Relaxed structures from a DFT study of the etch step (*O)3HfF + H2O(g) → (*O)2HfF(OH)···*OH (H2O adding across the Hf-O back bond; Hf in place of the reacting Si atom) on α-cristobalite SiO2(101) with 4.9 single silanols per nm²

They can include metastable forms, forms that only their symmetry keeps from distorting, and reference structures, such as a clean host or a free molecule. Many lattices were held, and may come from another functional. Learned potentials proposed many of the starting structures, and made any amorphous part.

A slab (1 F, 17 H, 1 Hf, 64 O and 31 Si atoms), relaxed in r2SCAN+rVV10 with the first 40 atoms held:
114
Lattice="12.8567 0 0 -2.0524 12.6918 0 0 0 25" pbc="T T F"
H 7.08 2.814 6
H 3.353 5.987 6
H -0.375 9.16 6
H 8.755 12.333 6
H 1.73 0.184 6.474
H 10.859 3.357 6.474
H 7.132 6.53 6.474
H 3.405 9.703 6.474
O 5.86 1.102 7.332
O 2.133 4.275 7.332
O 11.262 7.448 7.332
O 7.535 10.621 7.332
Si 6.589 2.542 7.355
Si 2.862 5.715 7.355
Si -0.866 8.888 7.355
Si 8.264 12.061 7.355
Si 2.254 0.295 7.843
O 9.267 0.518 7.774
Si 11.383 3.467 7.843
O 5.539 3.691 7.774
Si 7.656 6.64 7.843
O 1.812 6.864 7.774
Si 3.929 9.813 7.843
O 10.941 10.037 7.774
O 0 2.816 7.898
O 9.129 5.989 7.898
O 5.402 9.162 7.898
O 1.675 12.335 7.898
Si 5.232 0.017 8.345
O 2.383 1.84 8.29
Si 1.505 3.19 8.345
O 11.512 5.013 8.29
Si 10.634 6.363 8.345
O 7.785 8.186 8.29
Si 6.907 9.536 8.345
O 4.058 11.358 8.29
O 7.806 2.577 8.414
O 4.078 5.75 8.414
O 0.351 8.923 8.414
O 9.481 12.096 8.414
Si 5.38 4.893 8.847
Si 1.65 8.062 8.85
Si 9.105 1.716 8.86
O 10.407 2.671 8.868
O 6.675 5.858 8.862
O 2.952 9.023 8.865
Si 10.781 11.238 8.855
O -0.774 12.193 8.862
O 1.54 3.897 9.793
O 10.656 7.038 9.809
O 6.915 10.169 9.832
O 5.236 0.611 9.851
O 5.215 4.293 10.333
O 1.472 7.447 10.331
O 8.901 1.113 10.358
O 10.581 10.671 10.354
H 5.464 12.026 10.833
O 0.156 2.23 11.204
Si 0.869 3.68 11.238
O 9.099 5.479 11.215
Si 9.951 6.853 11.243
Si 4.426 0.5 11.256
Si 6.236 9.998 11.281
O 1.557 11.789 11.27
O 3.438 1.781 11.43
O 5.354 8.651 11.351
O -0.187 4.866 11.549
O 5.295 11.344 11.505
O 8.978 8.107 11.552
Si 9.475 1.441 11.868
Si 5.685 4.549 11.862
Si 1.912 7.722 11.865
Si 11.057 10.908 11.888
O 10.957 0.83 12.024
O 9.598 3.044 12.059
O 2.042 9.306 12.125
O 7.153 3.952 12.155
O 5.779 6.141 12.155
O 3.371 7.105 12.187
O -0.369 10.222 12.163
O -1.606 12.478 12.211
Si 12.494 1.179 12.327
Si 8.705 4.361 12.329
O 2.011 3.761 12.382
O 11.097 6.831 12.385
Si 4.919 7.48 12.403
O 7.366 10.017 12.426
Si 1.176 10.651 12.372
O 5.458 0.582 12.479
Si 3.312 2.836 12.668
Si -0.427 5.971 12.715
Si 8.718 9.175 12.745
O 4.619 3.782 12.802
O 0.833 6.982 12.818
O 8.528 0.747 12.944
O 9.957 10.205 12.85
Hf 4.837 12.541 13.556
O -0.15 1.847 13.797
O 8.98 4.972 13.811
O 5.182 8.034 13.917
O 1.463 11.199 13.87
O 2.954 2.081 14.064
H 9.896 4.929 14.124
O -0.774 5.227 14.122
O 8.37 8.402 14.134
H 0.75 1.781 14.153
H 6.103 8.026 14.223
H 4.634 9.801 14.191
O 4.405 10.743 14.152
H 2.321 10.922 14.233
H -0.341 4.384 14.302
H 8.856 7.596 14.343
H 3.582 1.441 14.417
F 6.522 0.816 15.16

A slab (1 F, 17 H, 1 Hf, 64 O and 31 Si atoms), relaxed in r2SCAN+rVV10 with the first 40 atoms held:
114
Lattice="12.8567 0 0 -2.0524 12.6918 0 0 0 25" pbc="T T F"
H 7.08 2.814 6
H 3.353 5.987 6
H -0.375 9.16 6
H 8.755 12.333 6
H 1.73 0.184 6.474
H 10.859 3.357 6.474
H 7.132 6.53 6.474
H 3.405 9.703 6.474
O 5.86 1.102 7.332
O 2.133 4.275 7.332
O 11.262 7.448 7.332
O 7.535 10.621 7.332
Si 6.589 2.542 7.355
Si 2.862 5.715 7.355
Si -0.866 8.888 7.355
Si 8.264 12.061 7.355
Si 2.254 0.294 7.843
O 9.266 0.518 7.774
Si 11.383 3.467 7.843
O 5.539 3.691 7.774
Si 7.656 6.64 7.843
O 1.812 6.864 7.774
Si 3.929 9.813 7.843
O 10.942 10.037 7.774
O 0 2.816 7.898
O 9.129 5.989 7.898
O 5.402 9.162 7.898
O 1.675 12.335 7.898
Si 5.232 0.017 8.345
O 2.383 1.84 8.29
Si 1.505 3.19 8.345
O 11.512 5.013 8.29
Si 10.634 6.363 8.345
O 7.785 8.186 8.29
Si 6.907 9.536 8.345
O 4.058 11.358 8.29
O 7.806 2.577 8.414
O 4.078 5.75 8.414
O 0.351 8.923 8.414
O 9.48 12.096 8.414
Si 10.778 11.238 8.849
Si 9.107 1.716 8.862
O 10.408 2.672 8.865
Si 5.378 4.892 8.852
O 6.676 5.854 8.864
Si 1.649 8.063 8.851
O 2.952 9.027 8.868
O -0.772 12.189 8.864
O 1.564 3.89 9.796
O 10.641 7.035 9.813
O 6.901 10.179 9.829
O 5.276 0.574 9.865
O 5.198 4.292 10.336
O 1.452 7.477 10.34
O 10.552 10.658 10.336
O 8.93 1.113 10.356
H 5.058 11.704 10.819
O 0.217 2.184 11.194
Si 0.915 3.64 11.246
O 1.626 11.703 11.245
Si 4.473 0.428 11.272
O 9.153 5.451 11.258
Si 9.988 6.834 11.276
O 5.474 8.517 11.309
Si 6.296 9.898 11.292
O 3.472 1.685 11.467
O -0.145 4.809 11.58
O 9.012 8.072 11.63
O 5.267 11.179 11.607
Si 9.535 1.42 11.848
Si 11.083 10.869 11.85
Si 5.715 4.479 11.862
Si 1.955 7.675 11.868
O 11.01 0.782 11.995
O -0.35 10.127 12.037
O 9.664 3.016 12.061
O 7.192 3.861 12.059
O 3.423 7.045 12.071
O 5.8 6.043 12.25
O 2.069 9.251 12.233
O -1.532 12.433 12.179
Si 12.548 1.125 12.306
Si 8.724 4.305 12.328
Si 1.169 10.59 12.327
O 2.07 3.706 12.379
O 11.175 6.81 12.372
Si 4.964 7.412 12.409
O 7.428 9.983 12.418
O 5.519 0.443 12.485
Si 3.35 2.764 12.685
Si -0.379 5.928 12.735
O 4.683 3.665 12.807
O 0.905 6.913 12.835
Si 8.784 9.167 12.811
O 8.593 0.733 12.947
O 10.018 10.207 12.862
Hf 4.961 12.465 13.531
O -0.106 1.777 13.785
O 8.87 4.851 13.844
O 1.368 11.292 13.788
O 5.238 7.979 13.889
H 5.127 8.952 14.03
H 0.799 1.739 14.13
O 2.978 2.018 14.084
O -0.733 5.207 14.149
H 9.761 5.023 14.177
H -0.365 4.331 14.312
O 8.642 8.51 14.275
O 5.033 10.617 14.315
H 3.575 1.331 14.399
H 7.853 7.983 14.447
H 1.212 10.743 14.561
F 6.593 0.607 15.195
H 5.001 10.571 15.277
